Relaxed structures: In0.5Al0.5As/GaAs0.875Sb0.125 on InP(001)

Each layer is strained to the substrate's lattice, and an alloy is one quasirandom cell.

A superlattice of the two layers (Al12As45Ga24In12Sb3), relaxed in r2SCAN:
96
Lattice="8.3226 0 0 0 8.3226 0 0 0 34.2058" pbc="T T T"
Al 4.175 4.18 0.636
Al 8.305 4.19 0.655
Al 4.156 8.307 0.687
In 0.006 8.293 0.754
As 2.086 4.171 1.959
As 6.232 4.259 2.034
As 2.211 8.321 2.146
As 6.113 8.227 2.174
In 2.126 2.141 3.619
In 6.203 2.122 3.594
In 2.127 6.189 3.63
Al 6.202 6.203 3.571
As 8.204 6.233 4.99
As 8.32 2.081 5.116
As 4.292 6.118 5.122
As 4.172 2.191 5.242
Al 4.2 4.192 6.641
In 8.281 4.196 6.635
In 4.201 8.282 6.631
In 8.281 8.279 6.627
As 2.188 4.274 8.043
As 6.13 4.162 8.16
As 2.079 8.214 8.159
As 6.242 0 8.275
In 2.121 2.117 9.562
Al 6.21 2.117 9.562
Al 2.118 6.206 9.552
Al 6.211 6.206 9.554
As 8.321 6.112 10.843
As 8.213 2.199 10.963
As 4.171 6.233 10.97
As 4.284 2.086 11.086
In 8.268 8.28 12.333
Al 4.196 4.195 12.399
Al 8.288 4.197 12.384
Al 4.21 8.287 12.378
As 2.077 4.167 13.676
As 2.167 8.32 13.701
As 6.245 4.284 13.815
As 6.148 8.208 13.89
In 2.094 2.075 15.258
In 6.231 2.103 15.309
Al 6.228 6.227 15.347
In 2.098 6.251 15.269
As 0.024 2.066 16.849
As 4.229 6.245 16.8
As 8.258 6.26 16.771
As 4.139 2.077 16.875
Ga 0.075 4.181 18.137
Ga 4.08 4.18 18.164
Ga 4.166 8.305 18.21
Ga 8.317 8.306 18.208
As 2.074 4.183 19.584
Sb 6.243 4.165 19.611
As 2.083 8.301 19.577
As 6.24 8.316 19.602
Ga 2.085 2.073 20.939
Ga 6.235 1.988 21.039
Ga 2.078 6.249 20.985
Ga 6.243 6.334 21.059
As 0.019 2.064 22.331
As 4.142 2.063 22.372
As 0.014 6.26 22.386
As 4.147 6.259 22.388
Ga 0.016 0.027 23.723
Ga 0.002 4.136 23.704
Ga 4.16 4.158 23.738
Ga 4.143 0.002 23.76
As 2.058 0.017 25.091
As 6.263 0.017 25.092
As 2.061 4.145 25.095
As 6.262 4.144 25.094
Ga 6.337 6.244 26.435
Ga 1.99 6.26 26.41
Ga 2.07 2.061 26.48
Ga 6.251 2.078 26.502
As 0.017 2.068 27.873
As 4.142 2.053 27.857
As 0.021 6.257 27.878
Sb 4.146 6.26 27.872
Ga 0.087 4.154 29.219
Ga 0.008 0.013 29.293
Ga 4.055 4.055 29.258
Ga 4.156 0.095 29.367
As 2.065 0.03 30.716
As 6.259 0.03 30.709
As 2.074 4.134 30.692
Sb 6.234 4.142 30.673
Ga 2.092 6.24 32.047
Ga 2.069 2.086 32.122
Ga 6.223 6.325 32.11
Ga 6.252 2.01 32.168
As 0.01 6.178 33.411
As 0 2.144 33.501
As 4.161 2.062 33.523
As 4.144 6.265 33.478
